Relaxed surfaces of ReTa3 (Immm)

Miller indices refer to the conventional cell with roughly a = 3.2 Å, b = 4.6 Å, c = 9.3 Å. A slab's termination, or an adsorbate's site, needn't be the most stable one. Unless it was free, the lattice is the bulk crystal's, which may come from another functional.

A (001) slab (3 Re and 9 Ta atoms), relaxed in r2SCAN with the first 4 atoms held:
12
Lattice="3.2176 0 0 0 4.5452 0 0 0 26.6183" pbc="T T F"
Ta 0 2.273 12.104
Ta 1.609 0 12.271
Re 0 0 14.514
Ta 1.609 2.273 14.514
Ta 1.609 0 7.536
Ta 0 2.273 7.655
Ta 0 0 9.862
Re 1.609 2.273 9.867
Ta 1.609 0 16.776
Ta 0 2.273 16.904
Re 1.609 2.273 18.994
Ta 0 0 19.149

A (112) slab (7 Re and 21 Ta atoms), relaxed in r2SCAN:
28
Lattice="5.4234 0 0 0.9501 5.4872 0 0 0 28.7048" pbc="T T F"
Ta 3.135 1.359 7.542
Ta 3.351 4.132 7.473
Ta 0.488 2.725 7.568
Re 0.992 5.429 7.643
Ta 1.489 0.669 9.732
Re 4.489 2.051 9.771
Ta 2.086 3.39 9.813
Ta 4.96 4.786 9.771
Ta 0.502 2.742 12.031
Ta 3.042 1.354 12.073
Re 3.521 4.095 12.066
Ta 1.12 5.465 12.105
Ta 4.965 4.795 14.307
Re 1.61 0.669 14.352
Ta 4.628 2.03 14.398
Ta 2.085 3.412 14.352
Ta 3.05 1.36 16.6
Re 0.648 2.73 16.638
Ta 1.127 5.471 16.632
Ta 3.667 4.083 16.673
Ta 4.633 2.039 18.934
Ta 2.083 3.435 18.892
Re 5.104 4.774 18.933
Ta 1.731 0.669 18.973
Re 3.177 1.396 21.062
Ta 3.682 4.1 21.137
Ta 0.819 2.693 21.232
Ta 1.034 5.466 21.163

A (010) slab (7 Re and 21 Ta atoms), relaxed in r2SCAN:
28
Lattice="3.2176 0 0 0 9.308 0 0 0 28.5356" pbc="T T F"
Ta 1.609 2.205 7.426
Ta 1.609 7.103 7.426
Ta 0 4.654 7.523
Re 0 0 7.662
Ta 0 2.409 9.697
Re 1.609 4.654 9.698
Ta 0 6.899 9.697
Ta 1.609 0 9.755
Re 0 0 12.02
Ta 1.609 2.251 11.992
Ta 0 4.654 11.987
Ta 1.609 7.057 11.992
Ta 1.609 0 14.268
Ta 0 2.418 14.268
Re 1.609 4.654 14.268
Ta 0 6.89 14.268
Re 0 0 16.516
Ta 1.609 2.251 16.544
Ta 0 4.654 16.548
Ta 1.609 7.057 16.544
Ta 1.609 0 18.78
Ta 0 2.409 18.839
Re 1.609 4.654 18.837
Ta 0 6.899 18.839
Re 0 0 20.874
Ta 0 4.654 21.013
Ta 1.609 2.205 21.109
Ta 1.609 7.103 21.109

A (011) slab (4 Re and 12 Ta atoms), relaxed in r2SCAN with the first 6 atoms held:
16
Lattice="3.2176 0 0 1.6088 5.1792 0 0 0 30.1795" pbc="T T F"
Re 3.218 3.989 12.519
Ta 1.609 1.973 13.503
Ta 1.609 4.986 14.561
Ta 3.218 2.82 15.619
Re 1.609 0.804 16.603
Ta 1.609 3.967 17.588
Ta 1.609 3.754 7.521
Re 3.218 2.021 8.525
Ta 3.218 5.104 9.331
Ta 1.609 2.984 10.482
Ta 3.218 0.807 11.532
Ta 3.217 1.798 18.625
Ta 3.217 4.845 19.706
Re 1.608 2.774 20.674
Ta 3.217 0.725 21.75
Ta 3.217 3.668 22.528

A (110) slab (6 Re and 18 Ta atoms), relaxed in r2SCAN with the first 8 atoms held:
24
Lattice="5.4234 0 0 -2.5643 4.7788 0 0 0 29.3439" pbc="T T F"
Re 0.004 0.007 12.702
Ta 1.434 2.397 12.702
Ta 3.979 1.957 14.015
Ta -0.157 4.432 14.015
Re 0.959 1.603 15.328
Ta 2.388 3.992 15.328
Ta 3.362 1.248 16.642
Ta -0.489 3.552 16.642
Ta 2.317 3.873 7.615
Re 0.901 1.506 7.671
Ta 3.347 1.25 8.694
Ta -0.481 3.54 8.694
Ta 0.482 0.805 10.05
Re 1.916 3.203 10.072
Ta 3.026 0.37 11.38
Ta -1.105 2.842 11.38
Ta 0.492 0.822 17.925
Re 1.921 3.211 17.962
Ta 3.03 0.396 19.275
Ta -1.084 2.857 19.275
Re 0.042 0.07 20.56
Ta 1.453 2.428 20.622
Ta 4.1 2.003 21.782
Ta -0.174 4.56 21.782

A (114) slab (14 Re and 42 Ta atoms), relaxed in r2SCAN:
56
Lattice="5.5688 0 0 1.8675 14.0352 0 0 0 27.0915" pbc="T T F"
Ta 2.729 0.019 7.657
Re 5.584 0.15 7.73
Ta 0.891 2.492 8.336
Ta 3.662 2.672 8.434
Ta 1.704 9.581 8.406
Ta 4.493 9.795 8.477
Ta 1.85 5.036 9.212
Ta 2.763 12.133 9.175
Re 4.642 5.017 9.3
Re 5.549 12.127 9.26
Ta 5.611 7.524 9.883
Ta 2.825 7.65 10.045
Ta 4.652 0.562 10.055
Ta 1.865 0.636 10.176
Re 2.769 3.103 10.944
Ta 5.563 3.114 10.95
Re 3.706 10.127 10.922
Ta 6.488 10.112 10.93
Ta 3.713 5.583 11.709
Ta 0.935 5.692 11.834
Ta 4.64 12.598 11.784
Ta 1.864 12.689 11.903
Re 1.858 8.145 12.644
Ta 4.642 8.143 12.635
Re 0.926 1.129 12.717
Ta 3.716 1.123 12.723
Ta 1.856 3.587 13.495
Ta 2.789 10.613 13.505
Ta 4.638 3.707 13.596
Ta 5.573 10.716 13.587
Ta 2.778 6.171 14.369
Re 5.568 6.165 14.374
Re 6.504 13.184 14.448
Ta 3.719 13.186 14.457
Ta 6.498 8.641 15.188
Ta 5.559 1.602 15.257
Ta 3.722 8.731 15.308
Ta 2.781 1.711 15.382
Ta 0.931 4.18 16.142
Re 3.725 4.191 16.148
Ta 1.873 11.217 16.161
Re 4.656 11.202 16.169
Ta 4.629 6.658 16.916
Ta 1.842 6.732 17.036
Ta 5.537 13.679 17.046
Ta 2.751 13.805 17.209
Re 1.852 2.276 17.792
Re 2.813 9.203 17.831
Ta 4.644 2.258 17.879
Ta 5.599 9.196 17.916
Ta 3.868 11.534 18.614
Ta 2.832 4.622 18.657
Ta 6.658 11.748 18.685
Ta 5.603 4.802 18.756
Re 6.479 7.144 19.362
Ta 3.765 7.275 19.435

A (103) slab (14 Re and 42 Ta atoms), relaxed in r2SCAN:
56
Lattice="7.0794 0 0 2.9181 8.6093 0 0 0 30.5341" pbc="T T F"
Ta 1.866 1.761 7.717
Ta 4.645 0.831 8.217
Ta 6.196 5.092 8.236
Re 0.108 0.02 8.725
Re 1.543 4.221 8.739
Ta 4.076 3.376 9.075
Ta 5.572 7.755 9.063
Ta 8.214 6.82 9.604
Ta 6.76 2.501 9.65
Ta 3.837 5.902 10.142
Ta 2.365 1.594 10.342
Re 4.914 0.732 10.816
Re 6.379 5.041 10.781
Ta 1.87 4.181 11.307
Ta 3.319 8.453 11.295
Ta 4.539 3.277 11.923
Ta 5.989 7.554 11.914
Ta 7.209 2.353 12.545
Ta 8.677 6.658 12.513
Re 4.166 5.789 13.022
Re 2.706 1.481 13.052
Ta 5.273 0.602 13.545
Ta 6.732 4.927 13.535
Ta 2.332 4.015 14.149
Ta 3.791 8.305 14.142
Ta 5.003 3.103 14.767
Ta 6.463 7.408 14.774
Re 7.578 2.231 15.267
Re 9.037 6.535 15.267
Ta 3.074 1.358 15.767
Ta 4.532 5.663 15.761
Ta 5.745 0.446 16.386
Ta 7.204 4.766 16.392
Ta 2.803 3.859 16.989
Ta 4.263 8.143 16.999
Re 5.371 2.98 17.482
Re 6.829 7.282 17.512
Ta 0.868 2.108 17.989
Ta 2.318 6.413 18.022
Ta 3.538 1.184 18.611
Ta 5.006 5.517 18.62
Ta 6.207 0.28 19.228
Ta 7.676 4.617 19.239
Re 3.163 3.729 19.718
Re 4.616 8.029 19.754
Ta 5.712 2.867 20.192
Ta 7.158 7.168 20.392
Ta 1.317 1.96 20.884
Ta 2.781 6.25 20.93
Ta 4.001 1.085 21.459
Ta 5.423 5.315 21.471
Re 6.534 0.24 21.795
Re 7.969 4.441 21.809
Ta 3.432 3.63 22.317
Ta 4.799 7.978 22.298
Ta 6.211 2.7 22.817
